Relaxed point defects in LiAl7S2As6 (Pbam)

Each is one defect in a periodic cell, named by the atoms that it adds and removes. Nearby atoms may have rearranged, and its site needn't be the most stable one. Unless it was free, the lattice is the bulk crystal's, which may come from another functional.

Ge in place of one As atom (Al224As191GeLi32S64, atomic moments summing to 0.5 μB), relaxed in r2SCAN+rVV10:
512
Lattice="-13.0502 0 7.8868 -13.0502 0 -7.8868 0 -54.9689 0" pbc="T T T"
Al -10.94 -52.754 -5.917
S -15.19 -52.701 -5.916
Al -14.449 -50.56 -5.916
As -11.982 -50.544 -5.917
As -15.233 -45.86 -5.916
Al -11.171 -45.911 -5.916
Al -14.411 -43.556 -5.917
As -11.944 -43.581 -5.916
As -15.237 -38.882 -5.916
Al -11.155 -38.902 -5.916
Al -14.419 -36.577 -5.916
As -11.974 -36.596 -5.916
As -15.236 -31.911 -5.915
Al -11.179 -31.9 -5.916
S -11.918 -29.757 -5.916
Al -14.193 -29.704 -5.916
Al -11.907 -25.263 -5.915
S -14.183 -25.21 -5.916
Al -14.922 -23.067 -5.915
As -10.864 -23.056 -5.915
As -14.127 -18.371 -5.915
Al -11.682 -18.39 -5.915
Al -14.945 -16.064 -5.915
As -10.865 -16.086 -5.915
As -14.128 -11.4 -5.915
Al -11.683 -11.422 -5.915
Al -14.945 -9.096 -5.915
As -10.865 -9.115 -5.915
As -14.128 -4.431 -5.916
Al -11.661 -4.42 -5.915
S -10.922 -2.277 -5.915
Al -15.172 -2.224 -5.916
S -18.173 -53.758 -3.945
Li -14.204 -53.756 -3.943
S -11.65 -53.756 -3.944
Li -7.681 -53.755 -3.943
Al -17.701 -49.356 -3.944
As -15.244 -49.356 -3.944
Al -11.17 -49.37 -3.936
As -8.719 -49.375 -3.923
As -18.507 -47.051 -3.947
As -11.977 -47.06 -3.931
Al -14.435 -47.047 -3.941
Al -7.956 -47.045 -3.921
Al -17.682 -42.393 -3.946
As -15.229 -42.369 -3.948
Al -11.146 -42.388 -3.939
As -8.705 -42.332 -3.932
As -18.496 -40.086 -3.944
Al -14.417 -40.059 -3.945
As -11.972 -40.085 -3.944
Al -7.894 -40.039 -3.933
Al -17.683 -35.412 -3.945
As -15.238 -35.403 -3.945
Al -11.158 -35.413 -3.944
As -8.713 -35.399 -3.944
As -18.498 -33.101 -3.945
Al -14.426 -33.099 -3.944
As -11.973 -33.103 -3.944
Al -7.902 -33.096 -3.944
Li -17.457 -28.699 -3.944
S -14.902 -28.7 -3.944
Li -10.933 -28.701 -3.944
S -8.378 -28.699 -3.944
S -17.722 -26.267 -3.944
Li -15.167 -26.267 -3.944
S -11.198 -26.268 -3.944
Li -8.643 -26.266 -3.944
Al -18.199 -21.868 -3.944
As -14.127 -21.864 -3.944
Al -11.674 -21.868 -3.944
As -7.602 -21.865 -3.944
As -17.387 -19.564 -3.944
Al -14.943 -19.554 -3.944
As -10.862 -19.565 -3.943
Al -8.417 -19.554 -3.944
Al -18.208 -14.908 -3.944
As -14.128 -14.884 -3.944
Al -11.683 -14.908 -3.944
As -7.603 -14.884 -3.944
As -17.39 -12.603 -3.944
Al -14.945 -12.578 -3.944
As -10.866 -12.602 -3.944
Al -8.421 -12.579 -3.944
Al -18.206 -7.932 -3.943
As -14.126 -7.922 -3.944
Al -11.681 -7.933 -3.944
As -7.601 -7.922 -3.944
As -17.391 -5.622 -3.944
Al -14.938 -5.619 -3.944
As -10.866 -5.623 -3.944
Al -8.413 -5.619 -3.944
Li -18.432 -1.222 -3.944
S -14.465 -1.22 -3.944
Li -11.91 -1.22 -3.944
S -7.938 -1.22 -3.944
Al -17.468 -52.752 -1.973
Al -10.942 -52.76 -1.967
Al -4.418 -52.752 -1.974
S -21.717 -52.722 -1.986
S -15.192 -52.699 -1.972
S -8.667 -52.722 -1.959
Al -20.982 -50.579 -1.983
Al -14.454 -50.557 -1.968
As -11.987 -50.552 -1.966
Al -7.931 -50.579 -1.964
As -18.512 -50.546 -1.975
As -5.462 -50.546 -1.971
As -21.768 -45.855 -2.009
Al -17.698 -45.878 -1.971
As -15.242 -45.856 -1.97
Al -11.16 -45.874 -1.961
Al -4.647 -45.878 -1.975
As -18.499 -43.569 -1.973
As -11.976 -43.57 -1.972
As -5.449 -43.569 -1.974
Al -20.953 -43.547 -1.97
Al -14.424 -43.547 -1.971
Al -7.903 -43.547 -1.977
As -21.762 -38.865 -1.982
Al -17.68 -38.901 -1.973
As -15.235 -38.881 -1.974
Al -11.156 -38.902 -1.972
As -8.712 -38.864 -1.963
Al -4.63 -38.901 -1.971
Al -20.943 -36.566 -1.977
As -18.498 -36.594 -1.973
Al -14.419 -36.576 -1.973
As -11.974 -36.595 -1.972
Al -7.893 -36.566 -1.968
As -5.448 -36.594 -1.971
As -21.761 -31.909 -1.972
Al -17.704 -31.899 -1.973
As -15.236 -31.912 -1.972
Al -11.179 -31.9 -1.972
As -8.711 -31.909 -1.972
Al -4.653 -31.899 -1.972
S -18.443 -29.757 -1.973
S -11.918 -29.757 -1.971
S -5.392 -29.757 -1.972
Al -20.719 -29.702 -1.972
Al -14.194 -29.705 -1.972
Al -7.668 -29.702 -1.972
Al -18.432 -25.263 -1.972
Al -11.907 -25.263 -1.972
Al -5.381 -25.263 -1.972
S -20.708 -25.21 -1.972
S -14.183 -25.21 -1.971
S -7.657 -25.21 -1.972
Al -21.447 -23.067 -1.972
As -17.389 -23.056 -1.972
Al -14.922 -23.067 -1.972
As -10.864 -23.056 -1.972
Al -8.397 -23.067 -1.972
As -4.339 -23.056 -1.972
As -20.652 -18.371 -1.972
Al -18.207 -18.39 -1.972
As -14.127 -18.371 -1.972
Al -11.682 -18.39 -1.972
As -7.602 -18.371 -1.972
Al -5.157 -18.39 -1.972
Al -21.47 -16.064 -1.972
As -17.39 -16.086 -1.972
Al -14.945 -16.064 -1.972
As -10.865 -16.086 -1.972
Al -8.42 -16.064 -1.972
As -4.34 -16.086 -1.972
As -20.653 -11.4 -1.972
Al -18.208 -11.422 -1.972
As -14.128 -11.4 -1.972
Al -11.683 -11.422 -1.972
As -7.603 -11.4 -1.972
Al -5.158 -11.422 -1.972
Al -21.47 -9.097 -1.972
As -17.39 -9.115 -1.972
Al -14.945 -9.096 -1.972
As -10.865 -9.115 -1.972
Al -8.42 -9.097 -1.972
As -4.34 -9.115 -1.972
As -20.653 -4.432 -1.972
Al -18.186 -4.42 -1.972
As -14.128 -4.431 -1.972
Al -11.66 -4.42 -1.972
As -7.603 -4.432 -1.972
Al -5.136 -4.42 -1.972
S -17.448 -2.278 -1.971
S -10.922 -2.277 -1.973
S -4.398 -2.278 -1.972
Al -21.696 -2.224 -1.972
Al -15.172 -2.224 -1.972
Al -8.646 -2.224 -1.973
As -8.719 -45.854 -1.937
S -24.701 -53.756 -0.003
Li -20.73 -53.755 -0.002
S -18.176 -53.756 -0.001
Li -14.208 -53.755 0.001
S -11.655 -53.761 0.003
Li -7.675 -53.763 0.01
S -5.122 -53.757 0
Li -1.154 -53.755 -0.002
Al -24.22 -49.37 -0.01
As -21.768 -49.377 -0.023
Al -17.714 -49.35 -0.002
Al -11.175 -49.357 0.001
As -8.72 -49.354 -0.001
Al -4.652 -49.356 -0.002
As -2.195 -49.356 -0.001
As -15.255 -49.348 -0.001
As -25.027 -47.06 -0.015
As -11.99 -47.054 0.002
As -5.457 -47.051 0.001
Al -21.006 -47.046 -0.025
As -18.528 -47.045 -0.002
Al -14.436 -47.041 0.005
Al -7.905 -47.041 0.013
Al -1.385 -47.047 -0.005
Al -24.196 -42.389 -0.007
Al -17.685 -42.385 0
As -15.237 -42.363 -0.001
Al -11.158 -42.392 0.001
As -8.712 -42.365 0
Al -4.633 -42.394 0
As -2.179 -42.369 0.002
As -21.755 -42.333 -0.015
As -25.022 -40.085 -0.001
As -18.498 -40.078 -0.003
Al -14.418 -40.058 -0.001
As -11.972 -40.085 -0.001
Al -7.894 -40.06 -0.001
As -5.446 -40.086 -0.001
Al -1.366 -40.059 0
Al -20.944 -40.04 -0.013
Al -24.208 -35.413 -0.001
As -21.763 -35.399 -0.001
Al -17.682 -35.412 -0.001
As -15.237 -35.403 0
Al -11.158 -35.414 0
As -8.713 -35.395 0.003
Al -4.632 -35.412 0
As -2.188 -35.402 0
As -25.023 -33.102 -0.001
Al -20.952 -33.096 0
As -18.498 -33.102 -0.001
Al -14.427 -33.099 -0.001
As -11.973 -33.103 0
Al -7.901 -33.093 0.002
As -5.448 -33.102 0.001
Al -1.376 -33.099 0
Li -23.982 -28.7 0
S -21.427 -28.698 0
Li -17.459 -28.7 -0.001
S -14.904 -28.701 0
Li -10.932 -28.7 0
S -8.377 -28.696 -0.001
Li -4.408 -28.7 0
S -1.854 -28.701 0
S -24.247 -26.267 0
Li -21.692 -26.266 0
S -17.723 -26.268 0
Li -15.168 -26.268 0
S -11.197 -26.267 0
Li -8.642 -26.265 0
S -4.673 -26.267 0
Li -2.118 -26.267 0
Al -24.724 -21.868 0
As -20.652 -21.864 0
Al -18.199 -21.868 0
As -14.127 -21.865 0
Al -11.674 -21.868 0
As -7.602 -21.864 0
Al -5.149 -21.868 0
As -1.077 -21.865 0
As -23.912 -19.564 0
Al -21.468 -19.554 0
As -17.387 -19.565 0
Al -14.942 -19.554 0
As -10.862 -19.564 0
Al -8.417 -19.554 0
As -4.337 -19.565 0
Al -1.892 -19.554 0
Al -24.733 -14.908 0
As -20.653 -14.884 0
Al -18.208 -14.908 0
As -14.128 -14.884 0
Al -11.683 -14.908 0
As -7.602 -14.884 0
Al -5.158 -14.908 0
As -1.078 -14.884 0
As -23.915 -12.603 0
Al -21.47 -12.579 0
As -17.391 -12.602 0
Al -14.946 -12.579 0
As -10.865 -12.603 0
Al -8.42 -12.578 0
As -4.34 -12.602 0
Al -1.895 -12.578 0
Al -24.731 -7.932 0
As -20.651 -7.923 0
Al -18.206 -7.934 0
As -14.126 -7.921 0
Al -11.681 -7.932 0
As -7.601 -7.923 -0.001
Al -5.156 -7.933 0
As -1.076 -7.921 0
As -23.916 -5.622 0
Al -21.463 -5.62 0
As -17.391 -5.623 0
Al -14.938 -5.619 0
As -10.866 -5.622 -0.001
Al -8.413 -5.62 -0.001
As -4.341 -5.623 0
Al -1.888 -5.619 0
Li -24.959 -1.22 -0.001
S -20.99 -1.22 0
Li -18.435 -1.22 0
S -14.464 -1.22 0
Li -11.91 -1.224 0
S -7.938 -1.225 0.001
Li -5.383 -1.222 -0.001
S -1.413 -1.22 0
Al -10.945 -52.753 1.97
Al -4.416 -52.752 1.971
S -21.716 -52.701 1.97
Al -17.471 -52.748 1.97
S -15.195 -52.696 1.971
S -8.668 -52.698 1.97
Al -20.986 -50.551 1.971
Al -14.459 -50.553 1.97
Al -7.929 -50.556 1.97
As -18.515 -50.542 1.971
As -11.99 -50.545 1.97
As -5.459 -50.544 1.971
Al -17.714 -45.866 1.97
As -15.258 -45.853 1.97
Al -11.166 -45.878 1.971
As -8.722 -45.854 1.971
Al -4.635 -45.876 1.97
Ge -21.694 -45.837 1.97
As -18.501 -43.552 1.971
As -11.979 -43.572 1.97
As -5.45 -43.572 1.971
Al -20.966 -43.524 1.97
Al -14.427 -43.55 1.97
Al -7.9 -43.549 1.971
As -21.761 -38.875 1.97
Al -17.682 -38.9 1.971
As -15.236 -38.881 1.971
Al -11.154 -38.905 1.971
As -8.708 -38.88 1.971
Al -4.633 -38.903 1.971
Al -20.944 -36.574 1.971
As -18.498 -36.593 1.971
Al -14.417 -36.578 1.971
As -11.972 -36.598 1.971
Al -7.894 -36.575 1.971
As -5.449 -36.596 1.971
As -21.762 -31.909 1.972
Al -17.704 -31.899 1.972
As -15.236 -31.912 1.972
Al -11.179 -31.9 1.971
As -8.712 -31.904 1.972
Al -4.653 -31.898 1.972
S -18.442 -29.756 1.972
S -11.918 -29.758 1.971
S -5.392 -29.756 1.972
Al -20.719 -29.702 1.972
Al -14.194 -29.705 1.971
Al -7.668 -29.699 1.972
Al -18.432 -25.263 1.972
Al -11.907 -25.263 1.971
Al -5.381 -25.263 1.972
S -20.708 -25.21 1.972
S -14.183 -25.21 1.971
S -7.657 -25.209 1.972
Al -21.447 -23.067 1.972
As -17.389 -23.056 1.972
Al -14.922 -23.067 1.971
As -10.864 -23.056 1.972
Al -8.397 -23.067 1.972
As -4.339 -23.056 1.972
As -20.652 -18.371 1.971
Al -18.207 -18.39 1.972
As -14.127 -18.371 1.972
Al -11.682 -18.39 1.972
As -7.602 -18.371 1.971
Al -5.157 -18.39 1.972
Al -21.47 -16.064 1.972
As -17.39 -16.086 1.972
Al -14.945 -16.064 1.972
As -10.865 -16.086 1.971
Al -8.42 -16.064 1.972
As -4.34 -16.086 1.972
As -20.653 -11.4 1.972
Al -18.208 -11.422 1.972
As -14.128 -11.4 1.971
Al -11.683 -11.422 1.971
As -7.603 -11.4 1.972
Al -5.158 -11.422 1.972
Al -21.47 -9.097 1.972
As -17.39 -9.115 1.972
Al -14.945 -9.096 1.971
As -10.865 -9.115 1.971
Al -8.42 -9.097 1.972
As -4.34 -9.115 1.972
As -20.653 -4.431 1.972
Al -18.186 -4.42 1.971
As -14.128 -4.431 1.971
Al -11.661 -4.421 1.972
As -7.603 -4.434 1.972
Al -5.135 -4.42 1.971
S -17.448 -2.278 1.971
S -10.922 -2.279 1.972
S -4.397 -2.278 1.971
Al -21.696 -2.224 1.972
Al -15.172 -2.224 1.971
Al -8.646 -2.228 1.972
S -18.177 -53.756 3.942
Li -14.207 -53.755 3.941
S -11.654 -53.761 3.938
Li -7.676 -53.763 3.932
Al -17.714 -49.35 3.943
Al -11.176 -49.357 3.94
As -8.722 -49.355 3.941
As -15.254 -49.348 3.942
As -11.99 -47.054 3.94
As -18.529 -47.046 3.943
Al -14.436 -47.04 3.936
Al -7.906 -47.043 3.928
Al -17.685 -42.384 3.942
As -15.237 -42.364 3.942
Al -11.16 -42.392 3.941
As -8.713 -42.365 3.941
As -18.498 -40.076 3.945
Al -14.418 -40.059 3.943
As -11.973 -40.085 3.943
Al -7.894 -40.06 3.943
Al -17.682 -35.412 3.943
As -15.237 -35.403 3.943
Al -11.158 -35.414 3.943
As -8.713 -35.395 3.94
As -18.498 -33.101 3.943
Al -14.426 -33.1 3.943
As -11.973 -33.104 3.943
Al -7.902 -33.093 3.941
Li -17.457 -28.7 3.944
S -14.902 -28.7 3.943
Li -10.933 -28.7 3.943
S -8.378 -28.697 3.944
S -17.722 -26.267 3.943
Li -15.167 -26.267 3.943
S -11.199 -26.268 3.943
Li -8.644 -26.265 3.943
Al -18.199 -21.868 3.943
As -14.127 -21.864 3.943
Al -11.674 -21.868 3.943
As -7.602 -21.865 3.943
As -17.387 -19.564 3.943
Al -14.943 -19.554 3.943
As -10.862 -19.565 3.943
Al -8.417 -19.554 3.943
Al -18.208 -14.908 3.943
As -14.128 -14.884 3.943
Al -11.683 -14.908 3.943
As -7.603 -14.884 3.943
As -17.39 -12.603 3.943
Al -14.945 -12.578 3.943
As -10.866 -12.602 3.943
Al -8.421 -12.579 3.943
Al -18.206 -7.932 3.943
As -14.126 -7.922 3.943
Al -11.681 -7.934 3.943
As -7.601 -7.922 3.944
As -17.391 -5.622 3.943
Al -14.938 -5.619 3.943
As -10.866 -5.623 3.943
Al -8.413 -5.62 3.944
Li -18.434 -1.221 3.943
S -14.465 -1.22 3.943
Li -11.911 -1.224 3.942
S -7.936 -1.224 3.942
Al -10.943 -52.76 5.908
S -15.192 -52.699 5.913
Al -14.455 -50.557 5.909
As -11.988 -50.552 5.907
As -15.242 -45.856 5.911
Al -11.159 -45.874 5.901
As -11.976 -43.57 5.913
Al -14.424 -43.547 5.912
As -15.235 -38.881 5.916
Al -11.156 -38.903 5.914
Al -14.418 -36.577 5.916
As -11.974 -36.596 5.915
As -15.236 -31.912 5.915
Al -11.179 -31.9 5.915
S -11.918 -29.757 5.915
Al -14.194 -29.705 5.915
Al -11.907 -25.263 5.915
S -14.183 -25.21 5.915
Al -14.922 -23.067 5.915
As -10.864 -23.056 5.915
As -14.127 -18.371 5.915
Al -11.682 -18.39 5.915
Al -14.945 -16.064 5.915
As -10.865 -16.086 5.915
As -14.128 -11.4 5.915
Al -11.683 -11.422 5.915
Al -14.945 -9.096 5.915
As -10.865 -9.115 5.915
As -14.128 -4.431 5.915
Al -11.66 -4.42 5.915
S -10.922 -2.277 5.914
Al -15.172 -2.224 5.915
